Relaxed structures from a DFT study of interstitial H near the interface of monoclinic HfO2(001) on amorphous SiO2

They can include metastable forms and reference structures, such as a clean host or a free molecule. Learned potentials proposed many of the starting structures, and made any amorphous part.

A periodic cell (HHf50O178Si39, charge -1), relaxed in r2SCAN:
268
Lattice="11.4649 0 0 0.1224 11.5557 0 0 0 26.6217" pbc="T T T"
O 7.867 6.34 0.017
O 10.498 1.892 0.097
O 0.623 4.099 0.072
O 2.868 8.636 0.118
O 7.966 9.016 0.097
O 3.438 11.294 0.064
O 1.151 6.749 0.226
O 6.073 4.107 0.295
O 2.779 2.269 0.531
O 0.579 9.338 0.507
O 7.427 0.276 0.644
O 9.762 5.121 0.735
Hf 5.665 11.342 0.714
O 5.328 6.927 0.997
Hf 9.99 9.059 0.981
Hf 3.416 6.74 1.06
Hf 0.784 2.256 1.225
Hf 7.674 4.571 1.25
Hf 9.101 0.843 1.399
Hf 4.705 3.16 1.391
Hf 6.931 7.811 1.518
Hf 0.136 5.583 1.621
Hf 2.419 10.11 1.551
O 1.201 0.327 1.78
O 8.286 2.714 1.807
O 3.537 4.818 1.76
O 5.904 9.616 1.804
O 10.642 7.375 2.031
O 5.493 1.444 2.376
O 10.135 10.725 2.406
O 0.922 3.778 2.573
O 7.8 6.114 2.634
O 3.293 8.385 2.587
O 10.823 1.77 2.745
O 8.614 8.675 2.699
O 3.949 10.971 2.7
O 6.257 4.048 2.833
O 1.765 6.307 2.806
O 8.165 0.59 3.299
O 3.559 2.833 3.287
O 1.266 9.756 3.279
O 10.449 5.184 3.377
O 6.004 7.588 3.505
Hf 0.224 0.018 3.646
Hf 7.16 2.329 3.663
Hf 2.646 4.603 3.707
Hf 9.51 6.997 3.735
Hf 4.93 9.301 3.669
Hf 4.013 1.023 4.025
Hf 1.807 7.955 4.137
Hf 8.69 10.31 4.067
Hf 10.881 3.363 4.173
Hf 6.35 5.705 4.203
O 1.965 0.773 4.41
O 6.686 10.081 4.423
O 8.87 3.08 4.505
O 4.333 5.425 4.47
O 11.262 7.606 4.573
O 5.893 1.323 5.039
O 10.571 10.554 5.048
O 1.336 3.63 5.125
O 8.262 5.94 5.202
O 3.689 8.24 5.154
O 11.172 1.466 5.34
O 4.401 10.71 5.312
O 6.619 3.787 5.396
O 2.065 6.083 5.421
O 8.966 8.405 5.374
O 3.624 2.017 5.929
O 1.4 8.985 5.936
O 8.306 11.292 5.931
O 10.526 4.34 6.026
O 5.974 6.591 6.09
Hf 1.62 1.736 6.277
Hf 10.879 8.635 6.333
Hf 6.303 10.973 6.269
Hf 8.499 4.068 6.358
Hf 3.942 6.368 6.367
Hf 9.924 0.418 6.7
Hf 5.34 2.749 6.707
Hf 3.152 9.661 6.72
Hf 0.797 5.065 6.791
Hf 7.73 7.352 6.798
O 2.163 11.446 7.042
O 8.979 2.23 7.129
O 4.366 4.527 7.126
O 6.723 9.127 7.083
O 11.325 6.859 7.233
O 6.237 1.052 7.66
O 1.679 3.356 7.725
O 10.906 10.287 7.65
O 8.604 5.654 7.817
O 4.029 7.967 7.768
O 4.802 10.536 7.922
O 0.125 1.298 7.951
O 7.037 3.637 8.004
O 2.467 5.932 8.045
O 9.371 8.207 8.03
O 8.855 0.092 8.528
O 2.038 9.309 8.507
O 4.312 2.442 8.555
O 11.193 4.725 8.659
O 6.696 7.05 8.705
Hf 7.934 1.878 8.897
Hf 5.689 8.819 8.927
Hf 1.116 11.117 8.866
Hf 3.341 4.213 8.965
Hf 10.254 6.526 9.066
Hf 4.731 0.604 9.276
Hf 9.405 9.84 9.348
Hf 0.187 2.897 9.369
Hf 7.126 5.215 9.441
Hf 2.518 7.57 9.44
O 2.732 0.259 9.669
O 7.412 9.561 9.71
O 9.657 2.452 9.873
O 5.112 4.905 9.854
O 0.552 7.128 9.917
O 11.284 10.133 10.208
O 6.613 0.845 10.255
O 2.048 3.177 10.309
O 8.985 5.408 10.445
O 4.447 7.742 10.392
O 0.482 0.997 10.545
O 7.355 3.302 10.542
O 5.155 10.239 10.507
O 2.842 5.606 10.636
O 9.707 7.942 10.714
O 4.341 1.616 11.08
O 2.132 8.864 11.106
O 8.986 10.966 11.139
O 11.276 3.861 11.276
Hf 2.337 1.211 11.522
O 6.724 6.116 11.519
Hf 9.239 3.632 11.599
Hf 4.721 5.931 11.619
Hf 7.078 10.467 11.591
Hf 0.136 8.279 11.693
Hf 6.151 2.203 11.79
Hf 10.767 11.549 11.824
Hf 3.873 9.476 11.893
Hf 1.579 4.59 12.022
Hf 8.43 7.026 12.338
O 7.544 8.758 12.345
O 3.048 11.154 12.369
O 5.02 3.853 12.491
O 1.478 6.908 12.57
O 11.019 9.854 12.716
O 9.651 1.659 12.814
O 2.55 2.889 12.848
O 7.221 0.674 12.886
O 4.028 7.73 13.006
O 0.702 0.668 13.149
O 7.619 3.083 13.058
O 9.385 4.929 13.113
O 10.492 7.085 13.142
O 5.48 10.502 13.089
O 3.304 5.407 13.267
Si 4.009 3.094 13.54
O 4.784 1.59 13.619
Si 2.733 6.899 13.582
Si 8.256 1.713 13.655
O 0.514 4.804 13.658
Si 10.625 5.611 13.919
Si 5.037 0.039 14.24
O 8.036 6.92 14.316
O 1.613 9.83 14.259
Si 0.834 11.291 14.458
O 3.883 3.52 15.05
O 2.323 7.41 15.069
O 3.939 11.007 15.088
O 10.796 11.023 15.068
O 8.194 1.69 15.283
O 6.136 0.247 15.398
O 10.465 5.482 15.525
Si 1.609 8.796 15.521
O 8.953 9.091 15.514
O 1.533 0.424 15.701
Si 8.164 7.666 15.717
O 11.519 8.615 15.898
Si 10.344 9.747 15.976
Si 6.879 1.395 16.24
O 6.702 7.932 16.339
Si 2.9 11.121 16.302
O 5.981 2.749 16.446
Si 4.584 3.595 16.487
O 2.409 9.608 16.691
O 4.735 5.177 16.774
O 8.895 6.848 16.945
Si 10.185 5.887 17.055
O 3.501 2.981 17.508
O 10.218 10.26 17.489
O 3.421 0.325 17.564
O 4.493 7.745 17.562
O 7.194 0.784 17.706
O 11.434 6.707 17.678
Si 6.01 8.334 17.726
O 2.476 6.063 17.948
Si 4.072 6.2 17.854
O 6.256 9.918 17.887
O 10.004 4.63 18.105
Si 3.065 1.694 18.365
O 1.487 1.693 18.68
Si 7.009 11.086 18.719
Si 1.122 6.403 18.756
O 6.553 7.654 19.108
Si 10.05 10.548 19.054
O 4.721 5.746 19.26
O 10.728 0.346 19.412
O 8.45 10.659 19.352
Si 10.67 4.351 19.588
O 3.964 1.751 19.688
O 0.619 5.15 19.65
O 1.348 7.692 19.688
Si 0.36 1.451 19.824
O 10.978 2.813 19.942
O 10.744 9.359 19.915
O 5.956 11.426 19.896
Si 5.993 6.414 19.99
O 7.182 5.332 20.124
Si 0.722 8.913 20.519
O 1.807 10.129 20.461
Si 4.807 0.823 20.699
O 9.677 4.866 20.755
O 1.153 1.005 21.187
Si 8.203 5.054 21.352
O 5.794 1.777 21.534
O 5.423 6.842 21.453
O 3.66 0.015 21.551
Si 2.179 11.251 21.591
O 5.139 4.255 22.022
O 7.676 3.697 22.12
O 0.53 8.496 22.074
O 8.164 6.395 22.289
Si 6.187 3.076 22.394
Si 5.016 5.769 22.605
O 1.704 10.624 23.028
O 3.544 5.946 23.181
Si 0.733 9.35 23.435
Si 7.487 6.736 23.745
O 6.094 5.926 23.811
O 6.015 2.567 23.925
O 10.766 9.84 23.974
O 7.237 8.244 24.227
O 10.171 0.759 24.31
O 11.31 3.043 24.423
O 1.542 4.985 24.377
H 8.484 6.054 24.545
O 8.288 10.539 24.475
O 3.499 1.423 24.565
Si 3.12 5.255 24.6
O 1.329 8.416 24.608
Si 9.823 10.841 24.809
Si 4.741 2.466 24.906
O 3.971 3.887 24.866
O 10.417 5.421 24.989
Si 0.237 4.456 25.134
Si 11.122 1.67 25.206
Si 7.309 9.513 25.277
O 1.127 1.07 25.677
O 5.932 10.238 25.659
O 3.461 6.215 25.793
Si 2.764 1.081 25.977
Si 9.455 6.215 26.108
O 10.092 7.689 26.093
Si 1.371 8.228 26.212
O 5.152 1.814 26.354
O 9.992 10.829 26.422

A periodic cell (HHf50O178Si39, charge -1), relaxed in r2SCAN:
268
Lattice="11.4649 0 0 0.1224 11.5557 0 0 0 26.6217" pbc="T T T"
O 3.402 11.316 0.036
O 10.492 1.925 0.095
O 2.825 8.645 0.106
O 7.932 9.091 0.148
O 7.697 6.522 0.216
O 1.078 6.773 0.17
O 6.092 4.122 0.317
O 9.651 5.144 0.307
O 2.778 2.296 0.501
O 0.528 9.356 0.486
O 7.414 0.302 0.63
Hf 5.666 11.344 0.66
Hf 9.924 9.077 0.957
Hf 3.325 6.742 1.095
O 5.216 6.963 1.113
Hf 0.78 2.268 1.204
Hf 7.672 4.609 1.253
Hf 9.083 0.868 1.395
Hf 4.697 3.172 1.398
Hf 11.461 5.593 1.483
Hf 2.382 10.13 1.544
Hf 6.844 7.856 1.585
O 1.171 0.347 1.758
O 8.285 2.746 1.814
O 3.504 4.812 1.762
O 5.824 9.664 1.819
O 10.524 7.345 1.96
O 5.451 1.451 2.388
O 10.088 10.733 2.389
O 0.843 3.817 2.509
O 3.227 8.4 2.596
O 10.8 1.774 2.729
O 7.729 6.113 2.682
O 1.664 6.312 2.735
O 8.57 8.683 2.72
O 3.858 10.984 2.727
O 6.21 4.042 2.838
O 10.29 5.139 3.208
O 1.195 9.759 3.249
O 8.132 0.604 3.286
O 3.48 2.831 3.261
Hf 0.178 0.025 3.635
O 5.966 7.626 3.569
Hf 7.117 2.334 3.66
Hf 2.575 4.617 3.664
Hf 9.441 6.992 3.717
Hf 4.865 9.326 3.689
Hf 3.966 1.039 4.019
Hf 10.82 3.379 4.128
Hf 1.745 7.955 4.113
Hf 8.644 10.325 4.062
Hf 6.289 5.707 4.213
O 1.915 0.773 4.406
O 4.267 5.435 4.45
O 6.636 10.115 4.415
O 8.827 3.072 4.511
O 11.202 7.585 4.539
O 5.849 1.337 5.043
O 10.528 10.562 5.036
O 1.275 3.633 5.083
O 8.217 5.948 5.208
O 3.631 8.245 5.152
O 11.12 1.479 5.326
O 4.356 10.718 5.319
O 6.579 3.799 5.398
O 2.006 6.091 5.385
O 8.921 8.412 5.373
O 3.577 2.031 5.918
O 1.345 8.993 5.907
O 8.267 11.306 5.929
O 10.479 4.397 5.959
O 5.923 6.58 6.104
Hf 1.572 1.742 6.26
Hf 8.461 4.075 6.349
Hf 10.83 8.637 6.316
Hf 6.263 10.983 6.268
Hf 3.888 6.373 6.351
Hf 9.888 0.426 6.692
Hf 5.299 2.753 6.703
Hf 3.101 9.664 6.713
Hf 0.751 5.072 6.765
Hf 7.688 7.354 6.795
O 2.122 11.453 7.032
O 8.96 2.246 7.13
O 4.321 4.529 7.11
O 6.684 9.131 7.073
O 11.29 6.866 7.218
O 10.868 10.287 7.638
O 6.204 1.059 7.658
O 1.64 3.366 7.704
O 8.57 5.657 7.815
O 3.99 7.971 7.761
O 0.092 1.302 7.944
O 4.763 10.541 7.917
O 7.003 3.641 7.999
O 2.426 5.94 8.019
O 9.336 8.207 8.026
O 8.824 0.098 8.522
O 1.996 9.311 8.493
O 4.277 2.445 8.552
O 11.148 4.721 8.629
O 6.668 7.056 8.705
Hf 7.907 1.886 8.892
Hf 3.309 4.221 8.947
Hf 5.657 8.823 8.918
Hf 1.087 11.125 8.86
Hf 10.224 6.528 9.057
Hf 4.704 0.606 9.274
Hf 9.381 9.845 9.338
Hf 0.159 2.901 9.36
Hf 7.104 5.218 9.435
Hf 2.49 7.572 9.428
O 2.705 0.26 9.668
O 7.388 9.558 9.703
O 5.088 4.912 9.836
O 9.634 2.456 9.866
O 0.525 7.126 9.901
O 6.593 0.844 10.248
O 11.261 10.134 10.198
O 2.028 3.175 10.303
O 8.963 5.407 10.44
O 4.422 7.742 10.383
O 0.46 1.002 10.543
O 7.332 3.305 10.538
O 5.132 10.239 10.497
O 2.817 5.608 10.611
O 9.685 7.936 10.718
O 4.324 1.608 11.084
O 2.109 8.865 11.092
O 8.972 10.96 11.134
O 11.258 3.873 11.26
Hf 2.319 1.216 11.526
O 6.707 6.121 11.523
Hf 9.221 3.636 11.59
Hf 4.706 5.934 11.599
Hf 7.063 10.46 11.582
Hf 0.117 8.27 11.685
Hf 6.138 2.197 11.787
Hf 10.756 11.54 11.822
Hf 3.85 9.478 11.884
Hf 1.57 4.587 12.01
Hf 8.421 7.027 12.351
O 7.53 8.754 12.352
O 3.031 11.154 12.364
O 5.014 3.852 12.466
O 1.466 6.897 12.547
O 11.01 9.845 12.712
O 9.646 1.654 12.793
O 7.212 0.667 12.876
O 2.553 2.894 12.864
O 4.006 7.739 13.003
O 0.702 0.666 13.145
O 7.612 3.072 13.054
O 9.374 4.921 13.115
O 10.491 7.072 13.143
O 5.47 10.51 13.066
O 3.296 5.409 13.239
Si 4.019 3.113 13.544
O 4.779 1.596 13.64
Si 8.256 1.701 13.639
O 0.509 4.793 13.647
Si 2.716 6.896 13.566
Si 10.619 5.595 13.921
Si 5.044 0.033 14.234
O 8.087 6.929 14.347
O 1.607 9.815 14.255
Si 0.852 11.289 14.454
O 3.983 3.615 15.039
O 2.289 7.384 15.055
O 3.955 10.971 15.072
O 10.811 11.041 15.06
O 8.219 1.653 15.265
O 6.151 0.215 15.39
O 10.474 5.437 15.53
Si 1.595 8.777 15.515
O 8.946 9.141 15.51
O 1.565 0.399 15.701
Si 8.241 7.676 15.746
O 11.504 8.625 15.904
Si 10.346 9.776 15.973
Si 6.916 1.349 16.232
Si 2.926 11.078 16.294
O 6.024 2.699 16.447
O 6.791 7.85 16.422
Si 4.649 3.571 16.497
O 2.425 9.567 16.679
O 4.868 5.111 16.914
O 9.076 6.941 16.964
Si 10.305 5.9 17.061
O 3.523 2.911 17.443
O 10.23 10.298 17.483
O 3.468 0.259 17.559
O 0.188 6.623 17.602
O 7.253 0.744 17.693
O 4.616 7.691 17.693
Si 6.13 8.29 17.812
O 6.344 9.88 17.909
Si 4.246 6.138 18.01
O 2.657 5.981 18.108
O 10.068 4.697 18.167
Si 3.117 1.642 18.337
O 1.543 1.629 18.66
Si 7.07 11.067 18.731
Si 1.252 6.364 18.784
Si 10.093 10.542 19.057
O 6.719 7.658 19.2
O 10.782 0.321 19.441
O 4.946 5.727 19.406
O 8.504 10.657 19.389
Si 10.763 4.349 19.622
O 4.023 1.735 19.654
O 0.713 5.137 19.686
O 1.408 7.68 19.694
Si 0.422 1.427 19.814
O 11.054 2.794 19.89
O 10.799 9.329 19.874
O 6.003 11.411 19.892
Si 6.21 6.429 20.131
O 7.424 5.388 20.303
Si 0.77 8.907 20.504
O 1.855 10.124 20.462
Si 4.863 0.824 20.684
O 9.858 4.805 20.872
O 1.214 1.005 21.186
O 3.716 0.021 21.544
O 5.853 1.787 21.5
Si 8.408 4.985 21.529
O 5.687 6.858 21.609
Si 2.237 11.251 21.585
O 5.335 4.261 22.115
O 0.544 8.515 22.065
O 7.836 3.578 22.17
Si 6.322 3.016 22.424
O 8.478 6.206 22.602
Si 5.291 5.764 22.747
O 1.761 10.625 23.026
O 3.804 5.981 23.284
Si 0.744 9.388 23.416
O 6.127 2.417 23.925
O 10.79 9.915 23.944
O 6.356 5.799 23.968
Si 7.776 6.608 24.047
O 10.122 0.804 24.307
O 1.837 4.665 24.271
H 11.334 6.47 24.333
O 7.308 8.172 24.293
O 11.213 3.099 24.399
O 8.284 10.522 24.46
O 3.539 1.463 24.563
Si 3.326 5.19 24.624
O 10.906 5.654 24.617
O 1.266 8.392 24.584
Si 9.807 10.87 24.796
Si 4.856 2.409 24.913
O 4.248 3.894 24.925
Si 0.448 4.425 25.013
Si 11.08 1.717 25.192
Si 7.316 9.486 25.273
O 1.116 1.146 25.621
O 5.929 10.224 25.625
O 3.404 6.159 25.846
Si 2.755 1.114 25.947
Si 9.102 6.396 25.931
O 10.013 7.737 26.02
Si 1.33 8.258 26.201
O 5.199 1.786 26.38
O 9.98 10.862 26.407
O 0.638 4.128 26.61

A periodic cell (HHf50O178Si39, charge +1), relaxed in HSE06:
268
Lattice="11.4649 0 0 0.1224 11.5557 0 0 0 26.6217" pbc="T T T"
O 0.505 4.06 0.039
O 10.516 1.789 0.072
O 2.906 8.639 0.103
O 8.027 8.816 0.119
O 3.493 11.318 0.106
O 1.144 6.723 0.164
O 6.139 4.158 0.317
O 2.79 2.294 0.518
O 9.622 5.304 0.495
O 0.583 9.274 0.478
O 7.474 0.265 0.604
O 5.519 7.027 0.726
Hf 5.702 11.411 0.699
Hf 3.622 6.788 0.947
Hf 10.017 9.1 1.065
Hf 0.791 2.218 1.219
Hf 7.728 4.495 1.264
Hf 9.118 0.826 1.411
Hf 4.717 3.186 1.399
Hf 0.148 5.583 1.571
Hf 2.425 10.1 1.569
Hf 6.849 8.007 1.702
O 1.208 0.308 1.782
O 8.321 2.699 1.804
O 3.633 4.92 1.759
O 10.569 7.341 1.905
O 5.887 9.745 1.907
O 5.477 1.444 2.363
O 10.137 10.692 2.38
O 0.919 3.77 2.527
O 7.753 6.177 2.466
O 3.302 8.35 2.567
O 10.829 1.74 2.73
O 8.631 8.686 2.746
O 6.311 4.019 2.832
O 1.66 6.273 2.81
O 3.864 10.956 2.789
O 3.551 2.86 3.226
O 10.339 5.125 3.205
O 8.157 0.564 3.281
O 1.245 9.733 3.253
O 5.889 7.58 3.481
Hf 0.236 0.013 3.67
Hf 7.151 2.297 3.708
Hf 2.622 4.626 3.698
Hf 9.495 6.962 3.712
Hf 4.845 9.352 3.764
Hf 3.98 1.059 4.044
Hf 1.78 7.93 4.135
Hf 8.657 10.313 4.136
Hf 10.866 3.36 4.158
Hf 6.317 5.691 4.193
O 1.948 0.789 4.411
O 8.864 3.044 4.502
O 4.324 5.392 4.48
O 11.226 7.581 4.523
O 6.658 10.026 4.477
O 5.87 1.325 5.037
O 10.548 10.573 5.037
O 1.314 3.647 5.092
O 8.228 5.942 5.109
O 3.652 8.26 5.16
O 11.167 1.479 5.332
O 6.617 3.785 5.387
O 2.072 6.088 5.403
O 8.963 8.392 5.376
O 4.385 10.733 5.351
O 3.603 2.052 5.898
O 10.504 4.393 5.942
O 1.366 8.976 5.904
O 8.281 11.31 5.933
O 5.962 6.598 6.048
Hf 1.601 1.746 6.296
Hf 10.858 8.626 6.342
Hf 6.278 10.965 6.319
Hf 8.491 4.061 6.356
Hf 3.931 6.362 6.385
Hf 9.912 0.43 6.724
Hf 5.322 2.761 6.731
Hf 0.777 5.072 6.793
Hf 7.706 7.357 6.803
Hf 3.107 9.661 6.754
O 2.139 11.451 7.038
O 8.976 2.244 7.133
O 4.373 4.541 7.143
O 6.719 9.129 7.107
O 11.316 6.862 7.22
O 10.88 10.279 7.635
O 6.207 1.052 7.662
O 1.652 3.356 7.706
O 8.573 5.657 7.763
O 4.002 7.96 7.766
O 0.106 1.291 7.945
O 4.785 10.52 7.933
O 7.024 3.624 7.994
O 2.45 5.917 8.033
O 9.358 8.194 8.031
O 8.833 0.087 8.517
O 4.278 2.436 8.534
O 2.006 9.303 8.501
O 11.157 4.711 8.607
O 6.67 7.038 8.678
Hf 7.912 1.874 8.912
Hf 1.088 11.115 8.88
Hf 3.324 4.212 8.981
Hf 5.667 8.807 8.951
Hf 10.231 6.515 9.072
Hf 4.699 0.601 9.295
Hf 0.156 2.899 9.38
Hf 7.097 5.209 9.447
Hf 9.375 9.832 9.366
Hf 2.49 7.557 9.463
O 2.704 0.262 9.662
O 7.389 9.544 9.728
O 9.637 2.441 9.868
O 5.093 4.892 9.865
O 0.527 7.101 9.919
O 11.255 10.141 10.198
O 6.585 0.851 10.256
O 2.019 3.188 10.3
O 8.965 5.379 10.388
O 4.428 7.741 10.39
O 0.463 0.997 10.546
O 7.338 3.294 10.534
O 5.136 10.234 10.515
O 2.834 5.608 10.636
O 9.694 7.92 10.722
O 4.313 1.629 11.065
O 2.111 8.832 11.104
O 8.967 10.954 11.136
O 11.25 3.873 11.249
Hf 2.315 1.214 11.53
O 6.713 6.116 11.508
Hf 9.214 3.624 11.592
Hf 4.707 5.922 11.637
Hf 7.059 10.464 11.609
Hf 0.112 8.25 11.714
Hf 6.125 2.204 11.802
Hf 10.753 11.537 11.835
Hf 3.854 9.467 11.904
Hf 1.548 4.598 12.037
O 3.015 11.139 12.336
Hf 8.404 7.032 12.389
O 7.515 8.759 12.368
O 5.004 3.862 12.498
O 1.459 6.871 12.575
O 11.01 9.837 12.704
O 9.629 1.655 12.797
O 2.535 2.894 12.841
O 7.201 0.675 12.88
O 7.61 3.073 13.044
O 4.003 7.699 12.993
O 9.339 4.95 13.079
O 5.449 10.513 13.088
O 0.686 0.653 13.152
O 10.476 7.072 13.172
O 3.278 5.386 13.277
Si 3.987 3.109 13.547
O 4.774 1.604 13.593
O 0.459 4.778 13.649
Si 2.712 6.881 13.593
Si 8.243 1.708 13.652
Si 10.575 5.583 13.934
Si 5.025 0.059 14.238
O 1.596 9.827 14.268
O 8.056 6.926 14.358
Si 0.817 11.285 14.47
O 3.866 3.497 15.064
O 2.302 7.413 15.065
O 10.776 11.017 15.06
O 3.911 11.067 15.074
O 8.189 1.685 15.273
O 6.128 0.26 15.386
O 10.391 5.38 15.53
Si 1.611 8.805 15.537
O 8.963 9.095 15.545
O 1.499 0.411 15.719
Si 8.21 7.66 15.766
O 11.532 8.646 15.958
Si 10.345 9.764 16.007
Si 6.877 1.397 16.237
Si 2.889 11.134 16.304
O 5.988 2.752 16.432
O 6.752 7.878 16.402
Si 4.591 3.587 16.49
O 2.449 9.605 16.68
O 4.749 5.168 16.757
O 8.998 6.875 16.974
Si 10.228 5.839 17.066
O 3.531 2.98 17.535
O 10.211 10.302 17.508
O 3.395 0.334 17.57
O 0.12 6.562 17.569
O 4.555 7.717 17.64
O 7.181 0.789 17.702
Si 6.062 8.328 17.771
Si 4.175 6.159 17.905
O 6.293 9.913 17.876
O 2.596 6.009 18.103
O 9.996 4.668 18.205
Si 3.06 1.7 18.378
O 1.484 1.722 18.697
Si 7.009 11.092 18.717
Si 1.177 6.363 18.761
Si 10.039 10.586 19.07
O 4.945 5.667 19.237
O 6.635 7.697 19.165
O 10.726 0.372 19.433
O 8.446 10.7 19.374
O 1.3 7.71 19.629
O 3.942 1.724 19.714
Si 10.693 4.374 19.668
O 0.638 5.17 19.708
Si 0.362 1.471 19.838
O 10.722 9.393 19.939
O 5.929 11.394 19.879
O 10.991 2.831 19.991
Si 6.114 6.437 20.024
O 7.348 5.45 20.299
Si 0.702 8.911 20.49
O 1.798 10.112 20.472
Si 4.79 0.78 20.697
O 9.772 4.869 20.909
O 1.155 0.999 21.196
O 5.797 1.707 21.542
Si 8.301 5.009 21.517
O 5.436 6.83 21.456
Si 2.166 11.241 21.582
O 3.77 11.537 21.57
O 5.201 4.199 21.98
O 7.726 3.596 22.125
O 0.533 8.462 22.051
Si 6.227 3.005 22.366
Si 4.997 5.708 22.53
O 8.268 6.189 22.661
O 1.649 10.622 23.028
O 3.514 5.832 23.097
Si 0.758 9.304 23.402
O 5.951 5.866 23.829
O 6.068 2.506 23.91
Si 7.36 6.588 23.952
O 10.743 9.636 24.031
O 10.241 0.605 24.28
O 7.171 8.148 24.282
O 11.31 2.903 24.392
O 1.713 4.684 24.37
O 8.289 10.401 24.498
O 3.549 1.434 24.593
Si 3.223 5.184 24.559
O 1.366 8.385 24.588
O 10.678 5.381 24.687
Si 9.819 10.732 24.797
Si 4.817 2.445 24.905
O 4.137 3.898 24.942
Si 0.351 4.29 25.044
H 10.334 8.095 24.96
Si 11.153 1.54 25.194
O 8.105 5.938 25.25
Si 7.305 9.395 25.321
O 1.172 1.018 25.693
Si 9.637 6.052 25.69
O 3.445 6.234 25.71
O 10.12 7.642 25.798
O 5.976 10.154 25.761
Si 2.805 1.085 25.991
Si 1.433 8.199 26.191
O 5.215 1.832 26.375
O 9.988 10.737 26.404
